Relaxed structures: Ni(001) on Ta2O5(100) (B-type pentoxide structure)

The metal film is strained to fit the substrate, and the learned potential PET-MAD placed it. DFT then relaxed the substrate's upper half and the film's two nearest planes, with the rest of the film rigid.

The strained film alone (56 Ni atoms), relaxed in r2SCAN+rVV10:
56
Lattice="4.8457 0 0 0 16.5367 0 0 0 29.4703" pbc="T T F"
Ni 1.639 8.038 18.364
Ni 4.061 8.042 18.364
Ni 0.41 5.879 18.645
Ni 2.833 5.872 18.643
Ni 0.408 10.208 18.644
Ni 2.831 10.204 18.642
Ni 0.403 0.973 18.66
Ni 2.826 0.963 18.659
Ni 0.408 3.383 18.655
Ni 2.831 3.373 18.654
Ni 0.408 12.705 18.654
Ni 2.832 12.696 18.651
Ni 0.408 15.116 18.661
Ni 2.831 15.104 18.66
Ni 1.617 2.156 20.371
Ni 4.04 2.157 20.371
Ni 1.619 4.527 20.357
Ni 4.042 4.528 20.357
Ni 1.617 6.873 20.433
Ni 4.039 6.873 20.431
Ni 1.616 9.208 20.432
Ni 4.039 9.208 20.43
Ni 1.619 11.554 20.356
Ni 4.042 11.554 20.357
Ni 1.618 13.925 20.371
Ni 4.041 13.925 20.371
Ni 1.618 16.309 20.377
Ni 4.04 16.31 20.376
Ni 0.406 0.954 22.19
Ni 2.829 0.954 22.19
Ni 0.406 3.316 22.19
Ni 2.829 3.316 22.19
Ni 0.406 5.679 22.19
Ni 2.829 5.679 22.19
Ni 0.406 8.041 22.19
Ni 2.829 8.041 22.19
Ni 0.406 10.403 22.19
Ni 2.829 10.403 22.19
Ni 0.406 12.766 22.19
Ni 2.829 12.766 22.19
Ni 0.406 15.128 22.19
Ni 2.829 15.128 22.19
Ni 1.618 2.135 23.923
Ni 4.041 2.135 23.923
Ni 1.618 4.497 23.923
Ni 4.041 4.497 23.923
Ni 1.618 6.86 23.923
Ni 4.041 6.86 23.923
Ni 1.618 9.222 23.923
Ni 4.041 9.222 23.923
Ni 1.618 11.585 23.923
Ni 4.041 11.585 23.923
Ni 1.618 13.947 23.923
Ni 4.041 13.947 23.923
Ni 1.618 16.309 23.923
Ni 4.041 16.309 23.923

The substrate's slab alone (60 O and 24 Ta atoms), relaxed in r2SCAN+rVV10:
84
Lattice="4.8457 0 0 0 16.5367 0 0 0 29.4703" pbc="T T F"
O 0.146 0.429 5.5
O 4.702 3.185 5.5
O 0.146 5.942 5.5
O 4.702 8.697 5.5
O 0.146 11.454 5.5
O 4.702 14.21 5.5
O 2.558 0.17 6.339
Ta 3.768 1.677 6.302
O 2.29 2.927 6.341
Ta 1.079 4.433 6.303
O 2.558 5.682 6.339
Ta 3.768 7.189 6.302
O 2.29 8.439 6.341
Ta 1.079 9.945 6.303
O 2.558 11.194 6.339
Ta 3.768 12.701 6.302
O 2.29 13.951 6.341
Ta 1.079 15.458 6.303
O 4.359 1.773 8.095
O 0.487 4.529 8.094
O 4.359 7.285 8.095
O 0.487 10.042 8.094
O 4.359 12.797 8.095
O 0.487 15.554 8.094
O 2.145 0.889 9.439
O 2.701 3.645 9.439
O 2.145 6.401 9.439
O 2.701 9.157 9.439
O 2.145 11.913 9.439
O 2.701 14.669 9.439
Ta 3.649 2.117 9.828
Ta 1.196 4.873 9.827
Ta 3.649 7.629 9.828
Ta 1.196 10.385 9.827
Ta 3.649 13.141 9.828
Ta 1.196 15.897 9.827
O 4.495 0.32 10.637
O 0.35 3.076 10.637
O 4.495 5.832 10.637
O 0.35 8.588 10.637
O 4.495 11.344 10.637
O 0.35 14.1 10.637
O 2.773 2.011 11.747
O 2.073 4.767 11.747
O 2.773 7.523 11.747
O 2.073 10.279 11.747
O 2.773 13.035 11.747
O 2.073 15.791 11.747
Ta 3.619 0.215 12.556
Ta 1.227 2.971 12.556
Ta 3.619 5.727 12.556
Ta 1.227 8.483 12.556
Ta 3.619 11.24 12.556
Ta 1.227 13.995 12.556
O 0.277 1.443 12.945
O 4.569 4.199 12.945
O 0.277 6.955 12.945
O 4.569 9.711 12.945
O 0.277 12.467 12.945
O 4.569 15.224 12.945
O 2.909 0.555 14.289
O 1.937 3.311 14.289
O 2.909 6.067 14.289
O 1.937 8.824 14.289
O 2.909 11.58 14.289
O 1.937 14.336 14.289
O 4.713 2.155 16.042
O 0.135 4.912 16.042
O 4.713 7.668 16.042
O 0.135 10.424 16.042
O 4.713 13.18 16.042
O 0.135 15.937 16.042
Ta 3.502 0.65 16.079
Ta 1.345 3.406 16.079
Ta 3.502 6.162 16.079
Ta 1.345 8.918 16.079
Ta 3.502 11.674 16.079
Ta 1.345 14.431 16.079
O 2.28 1.897 16.882
O 2.569 4.653 16.882
O 2.28 7.409 16.882
O 2.569 10.165 16.882
O 2.28 12.921 16.882
O 2.569 15.677 16.882

The strained film alone (56 Ni atoms), relaxed in r2SCAN+rVV10:
56
Lattice="4.8457 0 0 0 16.5367 0 0 0 29.4703" pbc="T T F"
Ni 0.319 1.227 19.09
Ni 2.742 1.227 19.09
Ni 0.319 3.59 19.09
Ni 2.742 3.59 19.09
Ni 0.319 5.952 19.09
Ni 2.742 5.952 19.09
Ni 0.319 8.314 19.09
Ni 2.742 8.314 19.09
Ni 0.319 10.677 19.09
Ni 2.742 10.677 19.09
Ni 0.319 13.039 19.09
Ni 2.742 13.039 19.09
Ni 0.319 15.402 19.09
Ni 2.742 15.402 19.09
Ni 1.531 0.046 20.816
Ni 3.954 0.046 20.816
Ni 1.531 2.408 20.816
Ni 3.954 2.408 20.816
Ni 1.531 4.771 20.816
Ni 3.954 4.771 20.816
Ni 1.531 7.133 20.816
Ni 3.954 7.133 20.816
Ni 1.531 9.495 20.816
Ni 3.954 9.495 20.816
Ni 1.531 11.858 20.816
Ni 3.954 11.858 20.816
Ni 1.531 14.22 20.816
Ni 3.954 14.22 20.816
Ni 0.319 1.226 22.625
Ni 2.742 1.226 22.625
Ni 0.319 3.589 22.625
Ni 2.742 3.589 22.625
Ni 0.319 5.951 22.625
Ni 2.742 5.951 22.625
Ni 0.319 8.314 22.625
Ni 2.742 8.314 22.625
Ni 0.319 10.676 22.625
Ni 2.742 10.676 22.625
Ni 0.319 13.038 22.625
Ni 2.742 13.038 22.625
Ni 0.319 15.401 22.625
Ni 2.742 15.401 22.625
Ni 1.531 0.045 24.358
Ni 3.953 0.045 24.358
Ni 1.531 2.408 24.358
Ni 3.953 2.408 24.358
Ni 1.531 4.77 24.358
Ni 3.953 4.77 24.358
Ni 1.531 7.132 24.358
Ni 3.953 7.132 24.358
Ni 1.531 9.495 24.358
Ni 3.953 9.495 24.358
Ni 1.531 11.857 24.358
Ni 3.953 11.857 24.358
Ni 1.531 14.22 24.358
Ni 3.953 14.22 24.358
